Relaxed structures from a DFT study of these cases:
- tetrakis(dimethylamido)hafnium adsorbed on a full inhibitor layer of 3-hexyne (bound by hexyne → C6H9* + ½ H2; 2.8 per nm²) on bare TiN(100)
- the reaction Hf(NMe2)4 → C8H23HfN4* + H* (by C-H scission, on the surface's metal atoms; Hf(NMe2)4 = tetrakis(dimethylamido)hafnium) at a full inhibitor layer of 3-hexyne (bound by hexyne → C6H9* + ½ H2; 2.8 per nm²) on bare TiN(100)
- tetrakis(dimethylamido)hafnium adsorbed on a full inhibitor layer of 3-hexyne (bound by hexyne → C6H9* + ½ H2; 2.8 per nm²), less one molecule per cell, on bare TiN(100)

They can include metastable forms and reference structures, such as a clean host or a free molecule. Learned potentials proposed many of the starting structures, and made any amorphous part.

A slab (C32H60HfN84Ti80), relaxed in r2SCAN+rVV10 with the first 80 atoms held:
257
Lattice="13.3585 0 0 0 13.3585 0 0 0 27.5" pbc="T T F"
N 0 0 6
N 6.679 0 6
Ti 4.676 0.668 6
Ti 11.355 0.668 6
N 2.672 1.336 6
N 9.351 1.336 6
Ti 0.668 2.004 6
Ti 7.347 2.004 6
N 5.343 2.672 6
N 12.023 2.672 6
Ti 3.34 3.34 6
Ti 10.019 3.34 6
N 1.336 4.008 6
N 8.015 4.008 6
Ti 6.011 4.676 6
Ti 12.691 4.676 6
N 4.008 5.343 6
N 10.687 5.343 6
Ti 2.004 6.011 6
Ti 8.683 6.011 6
N 0 6.679 6
N 6.679 6.679 6
Ti 4.676 7.347 6
Ti 11.355 7.347 6
N 2.672 8.015 6
N 9.351 8.015 6
Ti 0.668 8.683 6
Ti 7.347 8.683 6
N 5.343 9.351 6
N 12.023 9.351 6
Ti 3.34 10.019 6
Ti 10.019 10.019 6
N 1.336 10.687 6
N 8.015 10.687 6
Ti 6.011 11.355 6
Ti 12.691 11.355 6
N 4.008 12.023 6
N 10.687 12.023 6
Ti 2.004 12.691 6
Ti 8.683 12.691 6
Ti 0 0 8.112
Ti 6.679 0 8.112
N 4.676 0.668 8.112
N 11.355 0.668 8.112
Ti 2.672 1.336 8.112
Ti 9.351 1.336 8.112
N 0.668 2.004 8.112
N 7.347 2.004 8.112
Ti 5.343 2.672 8.112
Ti 12.023 2.672 8.112
N 3.34 3.34 8.112
N 10.019 3.34 8.112
Ti 1.336 4.008 8.112
Ti 8.015 4.008 8.112
N 6.011 4.676 8.112
N 12.691 4.676 8.112
Ti 4.008 5.343 8.112
Ti 10.687 5.343 8.112
N 2.004 6.011 8.112
N 8.683 6.011 8.112
Ti 0 6.679 8.112
Ti 6.679 6.679 8.112
N 4.676 7.347 8.112
N 11.355 7.347 8.112
Ti 2.672 8.015 8.112
Ti 9.351 8.015 8.112
N 0.668 8.683 8.112
N 7.347 8.683 8.112
Ti 5.343 9.351 8.112
Ti 12.023 9.351 8.112
N 3.34 10.019 8.112
N 10.019 10.019 8.112
Ti 1.336 10.687 8.112
Ti 8.015 10.687 8.112
N 6.011 11.355 8.112
N 12.691 11.355 8.112
Ti 4.008 12.023 8.112
Ti 10.687 12.023 8.112
N 2.004 12.691 8.112
N 8.683 12.691 8.112
N 6.679 0 10.246
N 13.35 0.004 10.238
Ti 4.701 0.655 10.222
Ti 11.335 0.694 10.243
N 2.674 1.337 10.238
Ti 0.645 2.01 10.223
Ti 7.37 1.986 10.227
N 5.351 2.673 10.238
Ti 10.046 3.34 10.248
Ti 3.347 3.354 10.216
N 1.334 4.009 10.236
N 8.019 4.008 10.248
Ti 5.994 4.702 10.219
Ti 12.666 4.666 10.215
N 4.005 5.347 10.241
Ti 2.027 6.007 10.232
N 0.006 6.678 10.236
Ti 4.693 7.342 10.238
Ti 11.348 7.327 10.227
N 2.675 8.016 10.246
N 9.342 8.014 10.249
Ti 0.667 8.698 10.218
Ti 7.317 8.677 10.24
N 12.012 9.349 10.237
N 5.341 9.354 10.247
Ti 3.361 10.013 10.234
Ti 9.993 10.021 10.238
N 1.343 10.687 10.231
Ti 6.036 11.356 10.24
Ti 12.693 11.357 10.219
N 4.014 12.021 10.244
N 10.679 12.028 10.247
Ti 1.999 12.682 10.219
Ti 8.659 12.696 10.237
N 9.353 1.337 10.257
N 12.024 2.67 10.252
N 10.682 5.342 10.26
Ti 8.686 6.015 10.251
N 6.685 6.677 10.26
N 8.014 10.68 10.258
Ti 0.004 -0.001 12.228
Ti 2.672 1.334 12.218
Ti 5.344 2.671 12.223
Ti 1.339 4.011 12.224
Ti 8.024 4.022 12.237
Ti 0.002 6.692 12.227
Ti 2.673 8.016 12.239
Ti 9.348 8.004 12.246
Ti 12.022 9.354 12.22
Ti 1.332 10.689 12.243
Ti 4.005 12.026 12.237
Ti 10.685 12.024 12.238
N 0.69 1.997 12.347
N 7.342 2.036 12.307
N 6.019 4.648 12.302
N 12.72 4.696 12.282
N 4.661 7.365 12.34
N 7.351 8.656 12.322
N 6.004 11.383 12.322
N 8.69 12.669 12.33
Ti 6.673 0.013 12.401
N 4.66 0.675 12.362
N 11.365 0.66 12.375
Ti 9.337 1.333 12.367
Ti 12.041 2.67 12.393
N 3.335 3.323 12.353
N 10.007 3.336 12.371
Ti 3.993 5.333 12.371
Ti 10.719 5.32 12.38
N 1.991 6.017 12.373
N 8.688 6.006 12.384
Ti 6.636 6.66 12.388
N 11.358 7.358 12.36
N 0.662 8.684 12.379
Ti 5.335 9.36 12.401
N 3.327 10.025 12.371
N 10.027 10.014 12.367
Ti 7.999 10.676 12.362
N 12.684 11.355 12.366
N 2.001 12.695 12.383
H 1.286 10.415 14.545
C 6.726 0.275 14.639
C 12.357 2.869 14.649
C 3.982 5.256 14.644
C 5.448 9.549 14.63
C 7.902 0.72 14.833
C 9.213 1.06 14.831
H 2.359 3.913 14.823
C 11.197 5.21 14.845
C 5.11 5.787 14.835
C 6.384 6.285 14.81
H 13.078 6.299 14.755
H 8.785 8.332 14.796
C 6.633 9.97 14.823
C 7.939 10.329 14.837
C 11.752 3.962 14.854
H 7.438 4.383 14.877
H 0.082 11.696 14.878
H 9.986 12.396 14.861
H 11.228 0.293 14.981
H 9.485 2.102 15.012
H 11.647 7.336 14.963
H 9.988 9.629 14.98
H 13.08 0.905 15.093
H 8.463 5.819 15.065
H 6.483 7.343 15.064
H 8.153 11.375 15.057
H 10.183 5.273 15.233
C 12.091 6.377 15.238
C 10.221 0.022 15.287
H 4.745 0.591 15.311
H 0.865 2.186 15.313
C 7.496 5.39 15.319
C 8.981 9.311 15.26
H 3.446 9.762 15.307
C 0.601 10.833 15.324
H 5.273 12.287 15.35
C 2.819 4.731 15.399
H 4.093 8.15 15.429
C 13.167 1.93 15.476
H 2.05 5.512 15.452
H 13.208 10.057 15.513
H 3.003 11.939 15.462
C 4.351 9.206 15.581
C 5.602 13.311 15.564
H 1.778 13.146 15.864
C 2.277 12.236 16.237
H 12.293 6.393 16.315
H 8.97 9.137 16.341
H 7.458 5.245 16.405
H 10.214 13.254 16.375
H 1.143 7.979 16.499
N 1.332 11.178 16.508
H 3.896 3.416 16.738
C 3.158 4.219 16.797
H 10.869 10.915 16.921
C 5.95 0.086 17.043
C 12.852 1.956 16.967
H 2.678 7.275 17.031
C 4.703 9.458 17.043
H 11.812 1.681 17.147
H 2.839 12.504 17.135
H 4.981 10.506 17.191
H 6.274 1.103 17.273
H 2.268 3.833 17.299
H 5.557 8.845 17.341
H 6.767 12.767 17.302
H 13.003 2.961 17.368
H 3.582 5.018 17.409
C 1.657 7.525 17.356
H 0.136 1.263 17.518
H 10.916 8.49 17.542
H 1.145 6.576 17.58
H 3.859 9.227 17.697
H 12.028 12.007 17.688
H 5.094 13.204 17.68
C 11.405 11.119 17.859
N 12.216 9.99 18.274
Hf 0.858 10.279 18.303
N 1.653 8.416 18.497
C 11.432 8.79 18.466
H 10.653 11.386 18.617
H 12.075 7.965 18.777
H 10.661 8.931 19.237
H 3.375 11.09 19.178
H 3.389 7.589 19.384
C 2.343 7.835 19.628
H 3.125 12.711 19.841
N 1.41 11.456 19.853
H 1.861 6.902 19.956
C 2.843 11.654 19.957
H 2.345 8.527 20.473
H 12.963 11.995 20.758
H 0.861 13.245 20.834
H 3.236 11.308 20.924
C 0.676 12.161 20.878
H 0.961 11.824 21.885

A slab (C32H60HfN84Ti80), relaxed in r2SCAN+rVV10 with the first 80 atoms held:
257
Lattice="13.3585 0 0 0 13.3585 0 0 0 27.5" pbc="T T F"
N 0 0 6
N 6.679 0 6
Ti 4.676 0.668 6
Ti 11.355 0.668 6
N 2.672 1.336 6
N 9.351 1.336 6
Ti 0.668 2.004 6
Ti 7.347 2.004 6
N 5.343 2.672 6
N 12.023 2.672 6
Ti 3.34 3.34 6
Ti 10.019 3.34 6
N 1.336 4.008 6
N 8.015 4.008 6
Ti 6.011 4.676 6
Ti 12.691 4.676 6
N 4.008 5.343 6
N 10.687 5.343 6
Ti 2.004 6.011 6
Ti 8.683 6.011 6
N 0 6.679 6
N 6.679 6.679 6
Ti 4.676 7.347 6
Ti 11.355 7.347 6
N 2.672 8.015 6
N 9.351 8.015 6
Ti 0.668 8.683 6
Ti 7.347 8.683 6
N 5.343 9.351 6
N 12.023 9.351 6
Ti 3.34 10.019 6
Ti 10.019 10.019 6
N 1.336 10.687 6
N 8.015 10.687 6
Ti 6.011 11.355 6
Ti 12.691 11.355 6
N 4.008 12.023 6
N 10.687 12.023 6
Ti 2.004 12.691 6
Ti 8.683 12.691 6
Ti 0 0 8.112
Ti 6.679 0 8.112
N 4.676 0.668 8.112
N 11.355 0.668 8.112
Ti 2.672 1.336 8.112
Ti 9.351 1.336 8.112
N 0.668 2.004 8.112
N 7.347 2.004 8.112
Ti 5.343 2.672 8.112
Ti 12.023 2.672 8.112
N 3.34 3.34 8.112
N 10.019 3.34 8.112
Ti 1.336 4.008 8.112
Ti 8.015 4.008 8.112
N 6.011 4.676 8.112
N 12.691 4.676 8.112
Ti 4.008 5.343 8.112
Ti 10.687 5.343 8.112
N 2.004 6.011 8.112
N 8.683 6.011 8.112
Ti 0 6.679 8.112
Ti 6.679 6.679 8.112
N 4.676 7.347 8.112
N 11.355 7.347 8.112
Ti 2.672 8.015 8.112
Ti 9.351 8.015 8.112
N 0.668 8.683 8.112
N 7.347 8.683 8.112
Ti 5.343 9.351 8.112
Ti 12.023 9.351 8.112
N 3.34 10.019 8.112
N 10.019 10.019 8.112
Ti 1.336 10.687 8.112
Ti 8.015 10.687 8.112
N 6.011 11.355 8.112
N 12.691 11.355 8.112
Ti 4.008 12.023 8.112
Ti 10.687 12.023 8.112
N 2.004 12.691 8.112
N 8.683 12.691 8.112
N 6.679 0 10.244
N 13.349 0.005 10.235
Ti 4.701 0.657 10.218
Ti 11.334 0.693 10.245
N 2.674 1.338 10.235
Ti 0.647 2.011 10.221
Ti 7.37 1.986 10.226
N 5.352 2.674 10.237
Ti 10.045 3.34 10.247
Ti 3.348 3.356 10.217
N 1.332 4.011 10.237
N 8.018 4.008 10.247
Ti 5.992 4.704 10.222
Ti 12.663 4.669 10.217
N 4.005 5.348 10.242
Ti 2.03 6.007 10.231
N 0.006 6.679 10.239
Ti 4.693 7.343 10.239
Ti 11.347 7.329 10.232
N 2.675 8.016 10.246
Ti 0.664 8.699 10.221
Ti 7.318 8.676 10.242
N 12.013 9.349 10.238
N 5.342 9.353 10.247
Ti 3.363 10.011 10.231
Ti 9.998 10.019 10.241
N 1.344 10.687 10.229
Ti 6.037 11.354 10.236
Ti 12.692 11.356 10.219
N 4.014 12.021 10.24
N 10.679 12.027 10.246
Ti 1.999 12.684 10.215
Ti 8.661 12.694 10.236
N 9.353 1.336 10.259
N 12.024 2.67 10.253
N 10.682 5.342 10.259
Ti 8.689 6.014 10.251
N 6.686 6.677 10.26
N 9.342 8.014 10.251
N 8.016 10.679 10.259
Ti 0.004 -0.001 12.224
Ti 2.672 1.337 12.214
Ti 5.345 2.671 12.223
Ti 1.339 4.012 12.225
Ti 8.023 4.021 12.235
Ti 0.002 6.691 12.226
Ti 2.673 8.017 12.238
Ti 12.029 9.358 12.232
Ti 1.335 10.693 12.236
Ti 4.007 12.028 12.229
Ti 10.685 12.026 12.237
N 4.66 0.674 12.349
N 0.69 1.998 12.341
N 7.34 2.033 12.311
N 6.02 4.648 12.309
N 12.721 4.695 12.289
N 4.661 7.368 12.338
Ti 9.352 8.002 12.251
N 7.35 8.657 12.326
N 6.003 11.382 12.316
N 8.688 12.668 12.331
Ti 6.675 0.011 12.385
N 11.363 0.66 12.379
Ti 9.329 1.329 12.375
Ti 12.039 2.67 12.374
N 3.335 3.324 12.359
N 10.003 3.332 12.365
Ti 3.992 5.329 12.381
Ti 10.716 5.314 12.404
N 1.991 6.018 12.372
N 8.688 6.004 12.385
Ti 6.634 6.662 12.385
N 11.361 7.354 12.371
N 0.668 8.685 12.381
Ti 5.331 9.367 12.405
N 3.327 10.028 12.368
N 10.029 10.015 12.369
Ti 7.996 10.673 12.363
N 12.688 11.359 12.36
N 2.005 12.698 12.374
C 6.649 0.217 14.643
C 3.995 5.303 14.644
C 5.418 9.577 14.637
H 1.554 10.775 14.56
C 12.417 2.818 14.69
C 7.814 0.672 14.839
C 9.123 1.051 14.822
C 11.742 3.863 14.831
C 11.081 5.076 14.768
C 5.126 5.834 14.834
C 6.392 6.345 14.814
H 8.679 8.297 14.829
H 12.769 9.382 14.796
C 6.606 9.991 14.836
H 0.498 12.198 14.755
H 4.43 1.798 14.911
H 7.539 4.498 14.909
H 12.84 6.352 14.883
H 9.938 9.547 14.906
C 7.918 10.322 14.851
H 9.966 12.419 14.882
H 11.159 0.359 15.02
H 13.084 0.826 14.995
H 9.349 2.101 15.018
H 2.404 3.946 14.969
H 6.468 7.415 15.017
H 4.753 12.641 14.957
H 10.049 5.016 15.11
H 11.309 7.209 15.1
H 11.839 10.876 15.086
H 8.157 11.361 15.074
H 0.939 2.044 15.195
H 8.474 5.98 15.175
C 10.157 0.053 15.311
C 11.835 6.279 15.323
H 3.837 8.316 15.277
C 8.941 9.277 15.252
C 1.073 11.444 15.313
C 13.244 1.827 15.415
C 7.518 5.497 15.368
H 2.048 5.599 15.402
C 2.838 4.837 15.45
H 3.531 10.022 15.475
C 5.441 13.317 15.482
C 4.311 9.258 15.587
C 12.466 10.113 15.574
C 4.716 1.261 15.823
H 1.895 11.957 15.821
N 0.258 10.701 16.221
H 8.988 9.135 16.34
H 11.844 9.577 16.297
H 3.807 1.073 16.4
H 5.367 1.919 16.401
H 7.431 5.336 16.449
H 11.981 6.219 16.408
H 5.723 12.797 16.406
H 10.138 13.286 16.399
H 0.805 7.885 16.631
C 13.025 1.785 16.925
C 3.176 4.512 16.903
H 3.927 3.724 16.951
C 4.753 9.158 17.044
H 11.983 1.563 17.157
H 2.384 7.33 17.204
H 5.443 8.321 17.174
H 5.274 10.069 17.348
H 0.296 1.016 17.385
H 13.27 2.75 17.373
H 2.289 4.178 17.448
H 3.581 5.39 17.41
C 1.359 7.573 17.521
H 3.899 9.011 17.709
H 0.905 6.641 17.891
H 3.137 11.303 17.879
H 10.324 11.252 18.025
H 11.786 12.244 18.13
Hf 0.464 10.427 18.242
H 3.1 13.044 18.197
N 1.344 8.616 18.528
C 2.905 12.056 18.643
C 11.174 11.511 18.676
N 11.963 10.345 19.028
H 10.343 8.992 19.103
N 1.534 11.929 19.098
H 3.091 7.926 19.514
H 3.629 11.914 19.459
H 10.773 12.022 19.563
H 1.332 0.575 19.738
C 2.051 8.218 19.727
C 11.192 9.336 19.714
H 11.818 8.471 19.939
C 1.199 12.906 20.108
H 1.568 7.357 20.212
H 0.159 12.792 20.419
H 2.077 9.038 20.451
H 10.777 9.715 20.659
H 1.832 12.801 21.002

A slab (C32H60HfN84Ti80), relaxed in r2SCAN+rVV10 with the first 80 atoms held:
257
Lattice="13.3585 0 0 0 13.3585 0 0 0 27.5" pbc="T T F"
N 0 0 6
N 6.679 0 6
Ti 4.676 0.668 6
Ti 11.355 0.668 6
N 2.672 1.336 6
N 9.351 1.336 6
Ti 0.668 2.004 6
Ti 7.347 2.004 6
N 5.343 2.672 6
N 12.023 2.672 6
Ti 3.34 3.34 6
Ti 10.019 3.34 6
N 1.336 4.008 6
N 8.015 4.008 6
Ti 6.011 4.676 6
Ti 12.691 4.676 6
N 4.008 5.343 6
N 10.687 5.343 6
Ti 2.004 6.011 6
Ti 8.683 6.011 6
N 0 6.679 6
N 6.679 6.679 6
Ti 4.676 7.347 6
Ti 11.355 7.347 6
N 2.672 8.015 6
N 9.351 8.015 6
Ti 0.668 8.683 6
Ti 7.347 8.683 6
N 5.343 9.351 6
N 12.023 9.351 6
Ti 3.34 10.019 6
Ti 10.019 10.019 6
N 1.336 10.687 6
N 8.015 10.687 6
Ti 6.011 11.355 6
Ti 12.691 11.355 6
N 4.008 12.023 6
N 10.687 12.023 6
Ti 2.004 12.691 6
Ti 8.683 12.691 6
Ti 0 0 8.112
Ti 6.679 0 8.112
N 4.676 0.668 8.112
N 11.355 0.668 8.112
Ti 2.672 1.336 8.112
Ti 9.351 1.336 8.112
N 0.668 2.004 8.112
N 7.347 2.004 8.112
Ti 5.343 2.672 8.112
Ti 12.023 2.672 8.112
N 3.34 3.34 8.112
N 10.019 3.34 8.112
Ti 1.336 4.008 8.112
Ti 8.015 4.008 8.112
N 6.011 4.676 8.112
N 12.691 4.676 8.112
Ti 4.008 5.343 8.112
Ti 10.687 5.343 8.112
N 2.004 6.011 8.112
N 8.683 6.011 8.112
Ti 0 6.679 8.112
Ti 6.679 6.679 8.112
N 4.676 7.347 8.112
N 11.355 7.347 8.112
Ti 2.672 8.015 8.112
Ti 9.351 8.015 8.112
N 0.668 8.683 8.112
N 7.347 8.683 8.112
Ti 5.343 9.351 8.112
Ti 12.023 9.351 8.112
N 3.34 10.019 8.112
N 10.019 10.019 8.112
Ti 1.336 10.687 8.112
Ti 8.015 10.687 8.112
N 6.011 11.355 8.112
N 12.691 11.355 8.112
Ti 4.008 12.023 8.112
Ti 10.687 12.023 8.112
N 2.004 12.691 8.112
N 8.683 12.691 8.112
N 6.679 0 10.247
N 13.35 0.004 10.24
Ti 4.7 0.655 10.22
Ti 11.335 0.693 10.242
N 2.673 1.339 10.238
Ti 0.645 2.011 10.223
Ti 7.367 1.988 10.23
N 5.35 2.672 10.237
N 12.024 2.671 10.248
Ti 10.044 3.338 10.249
Ti 3.348 3.356 10.22
N 1.334 4.01 10.238
N 8.019 4.007 10.248
Ti 5.99 4.698 10.219
Ti 12.667 4.669 10.215
N 4.004 5.347 10.241
Ti 2.027 6.008 10.232
N 0.007 6.679 10.235
Ti 4.69 7.338 10.238
Ti 11.352 7.335 10.232
N 2.675 8.017 10.245
N 9.343 8.014 10.249
Ti 0.663 8.694 10.218
Ti 7.318 8.681 10.238
N 5.342 9.352 10.248
N 12.013 9.352 10.237
Ti 3.368 10.01 10.228
Ti 9.998 10.022 10.24
N 1.344 10.687 10.237
Ti 6.036 11.357 10.239
Ti 12.687 11.357 10.22
N 4.014 12.02 10.242
N 10.679 12.029 10.245
Ti 2.002 12.689 10.216
Ti 8.66 12.692 10.237
N 9.352 1.335 10.258
N 10.684 5.344 10.257
Ti 8.689 6.012 10.251
N 6.686 6.675 10.26
N 8.015 10.679 10.259
Ti 0.005 -0.001 12.229
Ti 2.671 1.334 12.219
Ti 5.342 2.672 12.223
Ti 1.337 4.011 12.225
Ti 8.026 4.018 12.244
Ti 0.003 6.697 12.229
Ti 2.674 8.018 12.238
Ti 9.352 8.007 12.247
Ti 12.028 9.363 12.235
Ti 1.336 10.69 12.228
Ti 4.008 12.024 12.233
Ti 10.684 12.025 12.24
N 7.341 2.033 12.316
N 6.015 4.647 12.295
N 12.721 4.695 12.277
N 4.667 7.363 12.333
N 7.351 8.653 12.316
N 6.003 11.378 12.327
N 8.685 12.667 12.323
Ti 6.673 0.015 12.401
N 4.66 0.672 12.354
N 11.364 0.663 12.364
Ti 9.332 1.332 12.364
N 0.687 1.998 12.351
Ti 12.034 2.667 12.391
N 3.334 3.327 12.37
N 10.005 3.336 12.37
Ti 3.984 5.336 12.397
Ti 10.722 5.325 12.371
N 1.991 6.017 12.371
N 8.691 6.009 12.374
Ti 6.644 6.651 12.357
N 11.36 7.36 12.359
N 0.67 8.691 12.382
Ti 5.337 9.354 12.399
N 3.326 10.026 12.369
N 10.027 10.017 12.366
Ti 7.992 10.671 12.368
N 12.69 11.362 12.374
N 2.003 12.693 12.39
C 6.706 0.234 14.65
C 12.295 2.873 14.639
C 4.036 5.415 14.628
H 13.188 6.193 14.616
C 5.403 9.495 14.644
H 8.473 5.131 14.694
H 12.499 9.65 14.702
H 9.946 12.298 14.712
H 11.22 0.169 14.848
C 7.894 0.64 14.848
C 9.213 0.963 14.829
H 7.089 4.013 14.835
C 11.71 3.979 14.837
C 11.24 5.259 14.826
H 8.757 8.274 14.761
C 6.59 9.902 14.836
C 7.899 10.268 14.818
H 4.423 1.746 14.936
C 5.222 5.815 14.862
C 6.544 6.1 14.875
H 11.859 7.346 14.93
H 9.953 9.577 14.921
H 9.501 1.994 15.04
H 13.029 0.923 15.149
H 6.849 7.115 15.132
H 8.106 11.311 15.062
H 4.853 12.619 15.07
H 2.505 4.078 15.202
C 7.507 4.97 15.178
H 10.241 5.423 15.226
C 12.243 6.351 15.161
H 3.789 8.239 15.192
C 8.955 9.255 15.221
C 10.225 13.249 15.187
H 2.053 5.759 15.267
H 0.786 2.232 15.386
H 3.48 9.948 15.382
H 0.028 11.009 15.388
C 13.088 1.958 15.512
C 2.876 5.071 15.5
C 4.248 9.177 15.532
H 11.617 10.967 15.519
C 5.534 13.336 15.545
C 12.516 10.352 15.565
C 4.777 1.27 15.857
H 0.668 8.253 16.058
H 12.527 6.34 16.221
H 7.698 4.85 16.251
H 8.971 9.073 16.302
H 10.278 13.037 16.261
H 5.426 1.983 16.369
H 3.907 1.074 16.49
H 5.863 12.868 16.48
N 12.607 9.64 16.808
H 10.357 6.929 16.88
C 0.522 8.944 16.902
H 1.368 9.649 16.888
C 12.703 2.018 16.985
C 3.167 5.09 16.996
C 4.61 9.065 17.009
H 11.655 1.742 17.114
H 3.958 4.378 17.243
H 5.329 8.256 17.159
H 3.506 6.082 17.305
H 12.826 3.035 17.365
H 5.066 9.992 17.364
H 8.689 6.945 17.473
H 8.526 12.286 17.516
H 13.315 1.344 17.588
H 2.278 4.833 17.577
H 3.729 8.857 17.622
C 9.747 6.959 17.781
H 0.585 8.362 17.826
H 8.389 10.556 17.844
C 8.788 11.494 18.235
H 10.501 0.15 18.378
H 9.932 6.036 18.35
Hf 11.341 9.697 18.431
N 10.221 11.41 18.439
N 10.058 8.139 18.55
C 10.73 12.641 19.013
H 0.418 11.112 19.114
H 11.817 12.604 19.132
H 8.258 11.723 19.173
H 8.142 8.343 19.44
C 9.204 8.278 19.717
H 10.293 12.843 20.003
N 12.569 9.664 20.052
C 0.354 10.555 20.056
H 1.298 10 20.165
H 9.447 9.195 20.274
H 9.319 7.436 20.415
H 0.306 11.288 20.874
H 11.656 8.183 21.223
C 12.507 8.866 21.255
H 0.058 8.259 21.383
H 12.407 9.49 22.156
